Relaxed structures: C2/m SrBi2O4(100) on F-43m ZnS(110)

3 cells of SrBi2O4(100) on 4 of ZnS(110), with [011] along [1-10]; the film is strained by +2.7% and +1.1% in the plane and −1.2% along its normal. The learned potential PET-MAD placed the film on the substrate, for up to three pairs of terminations. DFT then relaxed up to 6 Å on each side of the interface, with the rest of the substrate held and the rest of the film rigid, and the same atoms of each slab alone.

The interface (24 Bi, 48 O, 40 S, 12 Sr and 40 Zn atoms), relaxed in r2SCAN+rVV10:
164
Lattice="7.595 0 0 0 10.7409 0 0 0 50.4" pbc="T T F"
S 3.796 4.121 7.168
S 7.593 4.121 7.168
S 3.796 9.491 7.168
S 7.593 9.491 7.168
Zn 1.896 3.067 7.733
Zn 5.693 3.067 7.733
Zn 1.896 8.438 7.733
Zn 5.693 8.438 7.733
Zn 0.002 5.366 9.108
Zn 3.799 5.366 9.108
Zn 0.002 10.737 9.108
Zn 3.799 10.737 9.108
S 1.9 1.343 9.21
S 5.697 1.343 9.21
S 1.9 6.714 9.21
S 5.697 6.714 9.21
Zn 1.9 2.696 11.116
Zn 5.697 2.696 11.116
S 0.001 4.047 11.067
S 3.799 4.047 11.067
Zn 1.9 8.066 11.116
Zn 5.697 8.066 11.116
S 0.001 9.418 11.067
S 3.799 9.418 11.067
Zn 0 0 12.987
Zn 3.798 0 12.987
S 1.899 1.343 12.987
S 5.696 1.343 12.987
Zn 0 5.37 12.987
Zn 3.798 5.37 12.987
S 1.899 6.713 12.987
S 5.696 6.713 12.987
Zn 1.899 2.685 14.885
Zn 5.696 2.685 14.885
S 0 4.028 14.885
S 3.798 4.028 14.885
Zn 1.899 8.056 14.885
Zn 5.696 8.056 14.885
S 0 9.398 14.885
S 3.798 9.398 14.885
Zn 0 0 16.784
Zn 3.798 0 16.784
S 1.899 1.343 16.784
S 5.696 1.343 16.784
Zn 0 5.37 16.784
Zn 3.798 5.37 16.784
S 1.899 6.713 16.784
S 5.696 6.713 16.784
Zn 1.899 2.685 18.683
Zn 5.696 2.685 18.683
S 0 4.028 18.683
S 3.798 4.028 18.683
Zn 1.899 8.056 18.683
Zn 5.696 8.056 18.683
S 0 9.398 18.683
S 3.798 9.398 18.683
Zn 0.009 0.024 20.539
Zn 3.8 0.014 20.553
S 1.903 1.372 20.604
S 5.702 1.367 20.594
Zn 0.003 5.338 20.64
Zn 3.787 5.38 20.556
S 1.886 6.71 20.58
S 5.702 6.695 20.566
S 3.803 9.338 22.413
S 0.005 9.377 22.419
Zn 1.85 2.72 22.541
Zn 5.731 2.752 22.496
S 3.786 4.026 22.464
Zn 1.876 7.995 22.538
Zn 5.736 8 22.498
S 0.005 4.098 22.63
Zn 3.772 0.317 23.856
Zn 7.552 0.341 23.888
Zn 3.835 5.755 23.939
S 1.875 1.373 24.445
S 5.647 1.431 24.403
S 5.75 6.801 24.433
S 1.929 6.794 24.475
Zn 0.013 5.439 24.671
O 7.59 4.903 26.57
Bi 1.8 3.73 27.132
Bi 6.759 0.167 27.308
Bi 4.155 7.368 27.333
Bi 5.784 3.505 27.446
O 7.585 2.345 27.509
Bi 0.704 7.238 27.595
O 4.955 9.505 27.567
Bi 3.221 0.032 27.679
O 2.348 5.871 27.666
O 5.077 1.405 27.775
O 2.419 8.603 27.758
O 2.204 3.365 29.104
O 4.759 6.987 29.221
O 7.341 10.511 29.193
O 5.855 3.755 29.45
O 0.575 7.101 29.601
O 3.193 0.046 29.679
Sr 0.125 2.234 30.27
Sr 2.602 5.784 30.303
Sr 5.166 9.378 30.334
Sr 3.831 2.305 30.694
Sr 1.281 9.417 30.748
Sr 6.303 5.87 30.774
O 5.776 0.928 31.396
O 0.71 4.463 31.402
O 3.237 8.044 31.403
O 1.664 1.101 31.898
O 4.196 4.681 31.898
O 6.728 8.261 31.898
Bi 5.81 0.882 33.406
Bi 0.746 4.463 33.406
Bi 3.278 8.043 33.406
O 4.04 2.114 33.538
O 6.527 3.051 33.512
O 6.571 5.694 33.538
O 1.463 6.632 33.512
O 1.508 9.275 33.538
O 3.995 10.212 33.512
Bi 2.25 0.687 33.807
Bi 4.782 4.268 33.807
Bi 7.313 7.848 33.807
Bi 7.406 2.427 36.679
Bi 2.343 6.007 36.679
Bi 4.875 9.587 36.679
O 5.618 1.002 36.949
O 0.555 4.582 36.949
O 3.087 8.163 36.949
O 3.131 0.063 36.973
O 5.662 3.643 36.973
O 0.599 7.224 36.973
Bi 3.846 2.228 37.077
Bi 6.378 5.809 37.077
Bi 1.315 9.389 37.077
O 0.396 2.014 38.586
O 2.928 5.594 38.586
O 5.46 9.174 38.586
O 3.88 2.212 39.092
O 6.412 5.793 39.092
O 1.348 9.373 39.092
Sr 5.848 0.832 39.758
Sr 0.784 4.413 39.758
Sr 3.316 7.993 39.758
Sr 1.951 0.896 40.184
Sr 4.483 4.476 40.184
Sr 7.014 8.057 40.184
O 6.463 3.081 40.868
O 1.4 6.661 40.868
O 3.932 10.242 40.868
O 2.344 3.311 41.328
O 4.875 6.891 41.328
O 7.407 10.472 41.328
O 4.637 1.685 42.92
Bi 6.44 3.094 42.878
O 7.168 5.266 42.92
Bi 1.377 6.674 42.878
O 2.105 8.846 42.92
Bi 3.909 10.254 42.878
O 2.152 0.757 42.956
O 4.684 4.338 42.956
O 7.215 7.918 42.956
Bi 2.907 2.907 43.228
Bi 5.439 6.487 43.228
Bi 0.375 10.067 43.228

The strained slab of C2/m SrBi2O4(100) alone (24 Bi, 48 O and 12 Sr atoms), relaxed in r2SCAN+rVV10:
84
Lattice="7.595 0 0 0 10.7409 0 0 0 30.24" pbc="T T F"
Bi 6.727 0.216 7.126
Bi 1.663 3.796 7.126
Bi 4.195 7.377 7.126
O 7.495 2.357 7.424
O 2.431 5.938 7.424
O 4.963 9.518 7.424
Bi 3.203 0.021 7.503
O 5.007 1.43 7.464
Bi 5.735 3.601 7.503
O 7.539 5.011 7.463
Bi 0.671 7.182 7.503
O 2.475 8.591 7.463
O 2.256 3.377 9.01
O 4.788 6.958 9.01
O 7.319 10.538 9.01
O 3.188 0.032 9.508
O 5.72 3.613 9.508
O 0.656 7.193 9.508
Sr 0.106 2.215 10.173
Sr 2.638 5.795 10.173
Sr 5.17 9.375 10.172
Sr 3.806 2.279 10.615
Sr 6.338 5.86 10.615
Sr 1.274 9.44 10.615
O 5.779 0.892 11.274
O 0.716 4.473 11.274
O 3.248 8.053 11.274
O 1.659 1.104 11.774
O 4.191 4.685 11.774
O 6.723 8.265 11.774
Bi 5.805 0.886 13.282
Bi 0.741 4.466 13.282
Bi 3.273 8.046 13.282
O 4.035 2.118 13.413
O 6.522 3.055 13.388
O 6.566 5.698 13.413
O 1.458 6.635 13.388
O 1.503 9.278 13.413
O 3.99 10.216 13.388
Bi 2.245 0.691 13.683
Bi 4.777 4.271 13.683
Bi 7.309 7.852 13.683
Bi 7.401 2.43 16.555
Bi 2.338 6.011 16.555
Bi 4.87 9.591 16.555
O 3.126 0.067 16.849
O 5.614 1.006 16.825
O 5.657 3.647 16.849
O 0.55 4.586 16.825
O 0.594 7.227 16.849
O 3.082 8.166 16.825
Bi 3.841 2.232 16.952
Bi 6.373 5.812 16.952
Bi 1.31 9.393 16.952
O 0.391 2.017 18.462
O 2.923 5.598 18.462
O 5.455 9.178 18.462
O 3.875 2.216 18.968
O 6.407 5.796 18.968
O 1.344 9.377 18.968
Sr 5.843 0.836 19.633
Sr 0.779 4.416 19.633
Sr 3.311 7.997 19.633
Sr 1.946 0.9 20.059
Sr 4.478 4.48 20.059
Sr 7.009 8.06 20.059
O 6.458 3.085 20.743
O 1.395 6.665 20.743
O 3.927 10.245 20.743
O 2.339 3.315 21.204
O 4.87 6.895 21.204
O 7.402 10.475 21.204
O 2.147 0.761 22.831
O 4.632 1.689 22.796
Bi 6.435 3.097 22.754
O 4.679 4.341 22.831
O 7.163 5.269 22.796
Bi 1.372 6.678 22.754
O 7.211 7.922 22.831
O 2.1 8.85 22.796
Bi 3.904 10.258 22.754
Bi 2.902 2.91 23.104
Bi 5.434 6.491 23.104
Bi 0.37 10.071 23.104
